Relaxed surfaces of ZrSnTe3 (Pnma)

Miller indices refer to the conventional cell with roughly a = 10.6 Å, b = 4.1 Å, c = 15.8 Å. A slab's termination, or an adsorbate's site, needn't be the most stable one. Unless it was free, the lattice is the bulk crystal's, which may come from another functional.

A (001) slab (4 Sn, 12 Te and 4 Zr atoms), relaxed in r2SCAN:
20
Lattice="4.1245 0 0 0 10.6191 0 0 0 29.7939" pbc="T T F"
Te 3.093 7.707 7.551
Sn 1.031 5.966 8.689
Te 1.031 0.212 9.128
Zr 3.093 9.012 10.13
Te 3.093 3.487 10.723
Te 1.031 7.262 11.286
Zr 1.031 1.63 11.665
Te 3.093 10.458 12.687
Sn 3.093 4.608 13.494
Te 1.031 2.752 14.376
Te 1.031 8.062 15.418
Sn 3.093 9.918 16.3
Te 3.093 5.148 17.107
Zr 1.031 6.94 18.129
Te 1.031 1.953 18.508
Te 3.093 8.796 19.071
Zr 3.093 3.702 19.664
Te 1.031 5.522 20.666
Sn 1.031 0.657 21.105
Te 3.093 2.398 22.243

A (103) slab (12 Sn, 36 Te and 12 Zr atoms), relaxed in r2SCAN:
60
Lattice="4.1245 0 0 0 35.5811 0 0 0 33.0777" pbc="T T F"
Te 3.093 34.991 7.164
Sn 1.031 32.948 7.255
Te 1.031 1.249 10.107
Te 1.031 32.664 10.145
Zr 3.093 34.755 10.079
Te 1.031 14.876 10.207
Te 3.093 18.517 10.277
Te 1.031 22.018 10.278
Zr 3.093 16.096 11.877
Zr 1.031 19.688 11.991
Sn 3.093 23.059 12.078
Te 3.093 8.458 12.209
Sn 1.031 12.667 12.197
Sn 1.031 6.381 12.404
Zr 1.031 1.185 13.013
Te 3.093 34.694 12.999
Te 3.093 3.258 13.1
Te 1.031 17.244 13.611
Te 3.093 13.889 13.829
Te 3.093 20.729 13.809
Te 1.031 31.233 14.437
Te 3.093 27.765 14.785
Te 1.031 10.44 15.043
Te 1.031 24.256 15.038
Zr 3.093 8.377 15.103
Te 1.031 6.293 15.31
Te 1.031 0.835 15.924
Sn 3.093 32.522 16.042
Sn 3.093 2.884 16.079
Zr 1.031 29.059 16.394
Zr 3.093 25.538 16.684
Sn 1.031 16.132 16.998
Sn 1.031 22.075 17.036
Te 3.093 18.181 17.154
Te 3.093 12.723 17.768
Te 3.093 8.576 18.035
Zr 1.031 10.639 17.975
Te 3.093 30.341 18.039
Te 1.031 26.832 18.293
Te 3.093 23.364 18.641
Te 1.031 5.127 19.249
Te 1.031 33.867 19.268
Te 3.093 1.772 19.466
Te 1.031 15.758 19.978
Zr 3.093 17.831 20.064
Te 1.031 19.903 20.079
Sn 3.093 12.635 20.674
Sn 3.093 6.348 20.881
Te 1.031 10.558 20.869
Sn 1.031 31.538 20.999
Zr 3.093 34.908 21.086
Zr 1.031 2.919 21.201
Te 1.031 0.499 22.801
Te 3.093 32.579 22.8
Te 3.093 4.14 22.871
Te 3.093 21.932 22.933
Te 3.093 17.766 22.97
Zr 1.031 19.842 22.999
Sn 3.093 21.649 25.823
Te 1.031 19.606 25.914

A (102) slab (8 Sn, 24 Te and 8 Zr atoms), relaxed in r2SCAN with the first 21 atoms held:
40
Lattice="4.1245 0 0 0 26.4987 0 0 0 31.5426" pbc="T T F"
Te 1.031 14.887 13.154
Te 3.093 25.298 13.559
Zr 1.031 0.86 13.827
Sn 1.031 6.307 13.85
Te 3.093 18.419 13.899
Te 3.093 2.92 14.111
Te 3.093 8.345 14.189
Te 1.031 21.779 14.327
Sn 1.031 12.326 14.663
Zr 3.093 15.747 15.048
Zr 1.031 19.263 15.798
Sn 3.093 22.684 16.184
Te 3.093 13.23 16.52
Te 1.031 0.166 16.658
Te 1.031 5.591 16.735
Te 1.031 16.59 16.947
Sn 3.093 2.204 16.996
Zr 3.093 7.651 17.02
Te 1.031 9.711 17.288
Te 3.093 20.122 17.692
Te 1.031 23.398 19.505
Sn 1.031 24.258 7.64
Te 3.093 26.296 7.801
Te 1.031 23.618 10.472
Zr 3.093 25.7 10.667
Te 1.031 1.258 10.942
Te 3.093 7.279 19.898
Te 3.093 0.313 20.242
Zr 1.031 9.334 20.175
Te 3.093 11.407 20.426
Te 1.031 3.662 20.546
Sn 1.031 20.824 20.839
Zr 3.093 24.149 21.462
Zr 1.031 1.163 22.128
Sn 3.093 4.594 22.358
Te 3.093 21.572 22.781
Te 1.031 8.629 23.024
Sn 3.093 10.665 23.24
Te 1.031 25.031 23.344
Te 3.093 2.116 23.975

A (101) slab (8 Sn, 24 Te and 8 Zr atoms), relaxed in r2SCAN:
40
Lattice="4.1245 0 0 0 19.0757 0 0 0 34.2433" pbc="T T F"
Sn 1.031 18.697 7.572
Te 3.093 1.46 8.473
Te 1.031 7.779 9.756
Te 1.031 17.032 9.958
Sn 1.031 4.891 10.465
Zr 3.093 18.894 10.91
Te 3.093 10.939 11.533
Zr 3.093 8.061 11.807
Te 1.031 1.638 11.889
Te 3.093 5.19 12.479
Te 1.031 13.992 13.133
Te 3.093 17.559 13.486
Zr 1.031 11.124 13.607
Te 1.031 8.228 13.883
Zr 1.031 0.308 14.484
Sn 3.093 14.179 15.189
Te 3.093 2.136 15.464
Te 3.093 11.273 15.688
Sn 1.031 5.469 16.329
Te 1.031 17.732 16.877
Te 3.093 7.255 17.366
Sn 3.093 0.442 17.915
Te 1.031 13.714 18.555
Te 1.031 3.775 18.78
Sn 1.031 10.808 19.054
Zr 3.093 5.604 19.76
Te 3.093 16.759 20.361
Zr 3.093 13.864 20.636
Te 1.031 7.428 20.758
Te 3.093 10.995 21.11
Te 1.031 0.722 21.764
Te 3.093 4.273 22.354
Zr 1.031 16.926 22.437
Te 1.031 14.048 22.71
Zr 1.031 6.093 23.333
Sn 3.093 1.02 23.778
Te 3.093 7.955 24.285
Te 3.093 17.209 24.487
Te 1.031 4.451 25.77
Sn 3.093 6.29 26.671
